Relaxed structures from a DFT study of these cases:
- the sublimation Be(BH4)2(s) → Be(BH4)2(g); chain structure, 8 formula units per primitive cell
- the sublimation 2 Be(BH4)2(s) → Be2B4H16(g); chain structure, 8 formula units per primitive cell
- gaseous Be(BH4)2 in the saturated vapor over solid Be(BH4)2; chain structure, 8 formula units per primitive cell
- gaseous Be2B4H16 in the saturated vapor over solid Be(BH4)2; chain structure, 8 formula units per primitive cell
- gaseous Be2B4H16, the dimer of Be(BH4)2; 8 formula units per primitive cell

They can include metastable forms, forms that only their symmetry keeps from distorting, and reference structures, such as a clean host or a free molecule. Many lattices were held, and may come from another functional.

The crystal (Be(BH4)2), relaxed in rev-vdW-DF2 with the lattice free:
{"group": "I4_1cd", "cell": {"a": 13.402, "c": 8.607}, "sites": [["B", "16b", 0.0554, 0.1601, 0.2403], ["B", "16b", 0.1339, 0.3082, 0.8796], ["Be", "16b", 0.0828, 0.197, 0.75], ["H", "16b", 0.0047, 0.1384, 0.8484], ["H", "16b", 0.0058, 0.203, 0.135], ["H", "16b", 0.0805, 0.3221, 0.7656], ["H", "16b", 0.0829, 0.4139, 0.4363], ["H", "16b", 0.0916, 0.3486, 0.9895], ["H", "16b", 0.115, 0.2195, 0.2902], ["H", "16b", 0.1466, 0.2205, 0.9157], ["H", "16b", 0.1579, 0.2164, 0.5973]]}

A free molecule (2 B, 1 Be and 8 H atoms), relaxed in rev-vdW-DF2:
11
pbc="F F F"
H 1.867 1.791 0.605
H 0.559 1.429 2.169
H -1.83 -0.851 -1.728
H -0.596 -2.368 -1.046
H -0.084 1.449 0.265
H 1.137 -0.052 0.939
H -1.174 -0.878 0.172
H 0.121 -0.52 -1.376
B 0.913 1.211 1.044
B -0.913 -1.211 -1.044
Be 0 0 0

A free molecule (4 B, 2 Be and 16 H atoms), relaxed in rev-vdW-DF2:
22
pbc="F F F"
H -3.21 -2.821 -2.911
H -2.274 -2.697 -1.066
H 2.408 3.325 0.496
H 0.601 3.099 -0.49
H 1.539 -1.619 1.931
H 2.603 -0.21 3.012
H -3.125 -1.08 -1.789
H -1.47 -1.744 -2.587
H -1.126 0.335 -1.238
H -1.127 -1.084 0.27
H 1.908 1.592 -0.342
H 0.922 2.279 1.302
H 0.829 0.227 2.218
H 2.45 -0.088 1.03
H 0.511 -0.146 -0.271
H -1.077 0.859 0.674
B -2.58 -2.17 -2.149
B 1.464 2.636 0.213
B 1.874 -0.472 2.092
Be -1.692 -1.113 -1.163
B -0.684 0.036 -0.101
Be 1.257 0.856 0.867

A free molecule (4 B, 2 Be and 16 H atoms), relaxed in rev-vdW-DF2:
22
pbc="F F F"
H -1.003 2.177 2.993
H -2.066 3.03 1.43
H -1.183 0.998 -2.301
H -1.699 0.542 -0.456
H 3.011 -2.176 -1.303
H 2.494 -0.828 -2.793
H -2.07 1.057 1.713
H -0.389 2.015 1.085
H 0.647 0.061 1.145
H -1.13 -0.933 1.317
H -0.827 -0.837 -1.58
H 0.286 0.783 -1.019
H 2.11 -0.459 -0.854
H 1.108 -1.927 -1.842
H 0.316 -1.793 0.27
H 0.541 -1.579 2.214
B -1.396 2.131 1.858
B -0.837 0.377 -1.34
B 2.247 -1.361 -1.744
Be -0.911 0.614 0.855
B 0.1 -1.043 1.241
Be 0.649 -0.851 -0.89
